Relaxed surfaces of ScTeTiSbRh2 (P-4m2)

Miller indices refer to the conventional cell with roughly a = 4.4 Å, c = 6.2 Å. A slab's termination, or an adsorbate's site, needn't be the most stable one. Unless it was free, the lattice is the bulk crystal's, which may come from another functional.

A (100) slab (8 Rh, 4 Sb, 4 Sc, 4 Te and 4 Ti atoms), relaxed in r2SCAN with the first 12 atoms held:
24
Lattice="4.3739 0 0 0 6.2046 0 0 0 30.2086" pbc="T T F"
Te 2.187 0 11.824
Ti 2.187 3.102 11.824
Rh 0 4.59 11.824
Sc 0 0 14.011
Rh 2.187 1.614 14.011
Sb 0 3.102 14.011
Te 2.187 0 16.198
Ti 2.187 3.102 16.198
Rh 0 4.59 16.198
Sc 0 0 18.385
Rh 2.187 1.614 18.385
Sb 0 3.102 18.385
Te 2.187 0.091 7.279
Rh 0 4.529 7.561
Ti 2.187 3.113 7.654
Sc 0 6.165 9.547
Rh 2.187 1.646 9.658
Sb 0 3.07 9.686
Te 2.187 6.183 20.548
Ti 2.187 3.104 20.579
Rh 0 4.629 20.576
Rh 2.187 1.726 22.481
Sc 0 0.168 22.689
Sb 0 3.33 22.993

A (110) slab (10 Rh, 5 Sb, 5 Sc, 5 Te and 5 Ti atoms), relaxed in r2SCAN:
30
Lattice="6.1856 0 0 0 6.2046 0 0 0 30.364" pbc="T T F"
Rh 4.916 4.431 7.871
Sb 2.935 2.966 8.804
Te 0.13 0.165 8.94
Sc 3.171 6.106 9.048
Ti 6.143 3.12 9.148
Rh 4.54 1.633 10.593
Rh 1.593 4.578 10.583
Sc 6.155 0.001 12.052
Ti 3.06 3.099 12.055
Sb 6.157 3.106 12.114
Te 3.066 6.202 12.119
Rh 1.509 1.607 13.635
Rh 4.62 4.598 13.638
Sc 3.064 0 15.182
Te 6.158 0 15.182
Sb 3.064 3.102 15.182
Ti 6.157 3.102 15.182
Rh 4.62 1.607 16.726
Rh 1.509 4.598 16.729
Te 3.066 0.002 18.245
Sb 6.157 3.099 18.25
Sc 6.155 -0.001 18.312
Ti 3.06 3.106 18.309
Rh 1.593 1.626 19.781
Rh 4.54 4.572 19.771
Ti 6.143 3.085 21.216
Sc 3.171 0.098 21.316
Te 0.13 6.039 21.424
Sb 2.935 3.238 21.56
Rh 4.916 1.774 22.493

A (001) slab (6 Rh, 3 Sb, 3 Sc, 3 Te and 3 Ti atoms), relaxed in r2SCAN with the first 9 atoms held:
18
Lattice="4.3739 0 0 0 4.3739 0 0 0 31.8997" pbc="T T F"
Rh 2.187 0 12.04
Sc 0 0 13.655
Te 2.187 2.187 13.655
Rh 0 2.187 15.269
Sb 0 0 16.757
Ti 2.187 2.187 16.757
Rh 2.187 0 18.245
Sc 0 0 19.859
Te 2.187 2.187 19.859
Te 2.187 2.187 7.301
Sc 0 0 7.564
Rh 0 2.187 9.094
Ti 2.187 2.187 10.533
Sb 0 0 10.578
Rh 0 2.187 21.455
Ti 2.187 2.187 22.929
Sb 0 0 22.984
Rh 2.187 0 24.267

A (112) slab (10 Rh, 5 Sb, 5 Sc, 5 Te and 5 Ti atoms), relaxed in r2SCAN:
30
Lattice="6.1856 0 0 0 8.7612 0 0 0 23.75" pbc="T T F"
Sb 2.901 0.012 7.254
Te 3.01 4.372 7.34
Sc 6.122 4.404 7.59
Rh 4.721 2.067 7.662
Rh 4.565 6.66 7.722
Ti 6.105 8.745 7.72
Sc 3.169 2.203 9.616
Te 0.093 2.228 9.719
Rh 1.552 4.443 9.727
Sb 0.049 6.569 9.714
Ti 3.141 6.587 9.651
Rh 1.543 8.733 9.656
Sc 0.038 0.027 11.875
Te 3.148 0.027 11.875
Rh 4.7 2.272 11.899
Ti 0.035 4.407 11.875
Sb 3.127 4.407 11.875
Rh 4.7 6.543 11.851
Sb 0.049 2.246 14.036
Rh 1.552 4.372 14.023
Te 0.093 6.587 14.031
Rh 1.543 0.082 14.095
Ti 3.141 2.228 14.099
Sc 3.169 6.611 14.135
Ti 6.105 0.07 16.03
Rh 4.565 2.155 16.028
Rh 4.721 6.748 16.088
Sc 6.122 4.411 16.16
Te 3.01 4.443 16.41
Sb 2.901 0.042 16.496

A (113) slab (24 Rh, 12 Sb, 12 Sc, 12 Te and 12 Ti atoms), relaxed in r2SCAN:
72
Lattice="6.1856 0 0 0 22.3236 0 0 0 25.2153" pbc="T T F"
Te 2.918 22.315 7.378
Sc 5.979 0.005 7.7
Sb 5.84 15.555 8.03
Sb 2.924 4.356 8.098
Rh 1.371 13.549 8.147
Rh 4.561 2.18 8.156
Ti 6.133 4.218 8.549
Ti 2.881 15.328 8.596
Rh 4.797 6.239 8.901
Rh 1.551 17.472 8.857
Te 3.139 8.569 9.035
Te 6.132 19.723 9.053
Sc 3.066 19.801 9.162
Sc 0.084 8.55 9.257
Rh 1.465 21.903 9.715
Rh 4.757 10.676 9.767
Sb 3.161 12.749 9.912
Ti 3.109 1.708 10.036
Sb 0.024 1.722 10.12
Ti 0.058 12.966 10.069
Rh 1.571 3.81 10.446
Rh 4.603 14.997 10.437
Sc 3.232 6.004 10.848
Sc 0.029 17.155 10.803
Te 3.139 17.227 10.894
Te 0.16 6.039 10.974
Rh 4.621 19.396 11.336
Rh 1.667 8.194 11.387
Sb 0.172 10.325 11.747
Ti 3.256 10.281 11.685
Ti 6.173 21.448 11.766
Sb 3.078 21.491 11.78
Rh 1.648 12.452 12.119
Rh 4.66 1.238 12.164
Sc 3.136 14.596 12.548
Te 3.154 3.45 12.626
Te 0.061 14.61 12.589
Sc 0.043 3.463 12.667
Rh 4.741 5.607 13.096
Rh 1.567 16.822 13.051
Ti 3.081 18.935 13.449
Sb 6.171 18.893 13.435
Sb 3.264 7.734 13.468
Ti 0.163 7.779 13.53
Rh 4.76 9.866 13.829
Rh 1.528 20.987 13.88
Te 3.253 12.021 14.242
Te 0.046 0.832 14.322
Sc 3.122 0.905 14.412
Sc 0.139 12.056 14.368
Rh 1.51 3.063 14.778
Rh 4.664 14.25 14.769
Ti 3.151 5.094 15.146
Sb 3.117 16.338 15.095
Ti 0.016 16.352 15.179
Sb 0.068 5.311 15.303
Rh 1.664 7.383 15.449
Rh 4.557 18.481 15.5
Sc 3.177 9.51 15.959
Sc 6.159 20.583 16.054
Te 0.046 9.491 16.181
Te 3.039 20.661 16.162
Rh 1.704 11.82 16.315
Rh 4.644 0.587 16.358
Ti 5.974 2.732 16.62
Ti 3.041 13.842 16.666
Rh 4.463 4.51 17.068
Sb 6.016 13.704 17.117
Rh 1.468 15.88 17.059
Sb 2.747 2.505 17.186
Sc 2.886 18.055 17.515
Te 6.011 18.068 17.838

A (111) slab (20 Rh, 10 Sb, 10 Sc, 10 Te and 10 Ti atoms), relaxed in r2SCAN:
60
Lattice="6.1856 0 0 0 13.8654 0 0 0 28.7399" pbc="T T F"
Te 2.917 0.056 7.399
Sc 5.968 0.076 7.651
Rh 1.846 4.416 8.322
Rh 4.672 11.738 8.361
Sb 6.007 2.785 8.631
Sb 2.886 9.646 8.61
Ti 3.031 2.668 8.956
Ti 6.106 9.786 9.044
Rh 1.387 0.783 9.659
Rh 4.631 7.851 9.671
Sc 0.094 5.522 10.165
Te 3.215 5.621 10.174
Sc 3.096 12.485 10.169
Te 0.018 12.495 10.295
Rh 4.686 3.416 10.907
Rh 1.534 10.369 10.907
Sb 3.1 1.384 11.625
Ti 6.169 1.428 11.614
Sb 0.072 8.295 11.628
Ti 3.156 8.359 11.558
Rh 1.596 6.291 12.294
Rh 4.642 13.236 12.333
Te 0.053 4.189 12.969
Sc 3.144 4.185 12.959
Sc 0.023 11.093 13.01
Te 3.129 11.093 12.992
Rh 1.572 2.05 13.66
Rh 4.7 8.959 13.666
Sb 0.022 0.017 14.37
Ti 3.104 0.017 14.37
Ti 0.046 6.95 14.37
Sb 3.123 6.95 14.37
Rh 4.7 4.94 15.074
Rh 1.572 11.85 15.08
Sc 0.023 2.807 15.73
Te 3.129 2.807 15.748
Te 0.053 9.71 15.771
Sc 3.144 9.714 15.781
Rh 4.642 0.664 16.407
Rh 1.596 7.609 16.446
Sb 0.072 5.604 17.112
Sb 3.1 12.516 17.115
Ti 6.169 12.472 17.126
Ti 3.156 5.541 17.182
Rh 1.534 3.53 17.833
Rh 4.686 10.483 17.833
Te 0.018 1.404 18.445
Sc 3.096 1.415 18.571
Te 3.215 8.278 18.566
Sc 0.094 8.377 18.575
Rh 4.631 6.049 19.069
Rh 1.387 13.116 19.08
Ti 6.106 4.114 19.696
Ti 3.031 11.231 19.784
Sb 2.886 4.253 20.13
Sb 6.007 11.114 20.109
Rh 4.672 2.162 20.379
Rh 1.846 9.483 20.418
Sc 5.968 13.823 21.089
Te 2.917 13.843 21.341

A (210) slab (12 Rh, 6 Sb, 6 Sc, 6 Te and 6 Ti atoms), relaxed in r2SCAN with the first 18 atoms held:
36
Lattice="6.2046 0 0 0 9.7803 0 0 0 27.6144" pbc="T T F"
Rh 4.59 2.934 11.362
Sc 0 7.824 11.362
Sb 3.102 7.824 11.362
Te 0 0.978 12.34
Ti 3.102 0.978 12.34
Rh 1.614 5.868 12.34
Sc 0 3.912 13.318
Sb 3.102 3.912 13.318
Rh 4.59 8.802 13.318
Rh 1.614 1.956 14.296
Te 0 6.846 14.296
Ti 3.102 6.846 14.296
Sc 0 0 15.274
Sb 3.102 0 15.274
Rh 4.59 4.89 15.274
Te 0 2.934 16.252
Ti 3.102 2.934 16.252
Rh 1.614 7.824 16.252
Rh 4.626 0.597 7.806
Te 0.323 8.592 8.3
Ti 3.231 8.941 8.716
Sb 3.035 2.18 9.256
Sc 6.178 1.899 9.433
Rh 4.614 6.837 9.543
Te 0.073 4.839 10.273
Rh 1.694 0.089 10.454
Ti 3.141 4.892 10.481
Rh 4.646 0.992 17.179
Sc 0.054 5.842 17.27
Sb 3.189 5.935 17.394
Rh 1.753 3.734 17.999
Ti 3.147 8.859 18.078
Te 6.12 8.646 18.27
Sc 0.29 1.771 19.037
Sb 3.432 2.042 19.415
Rh 1.912 9.636 19.739
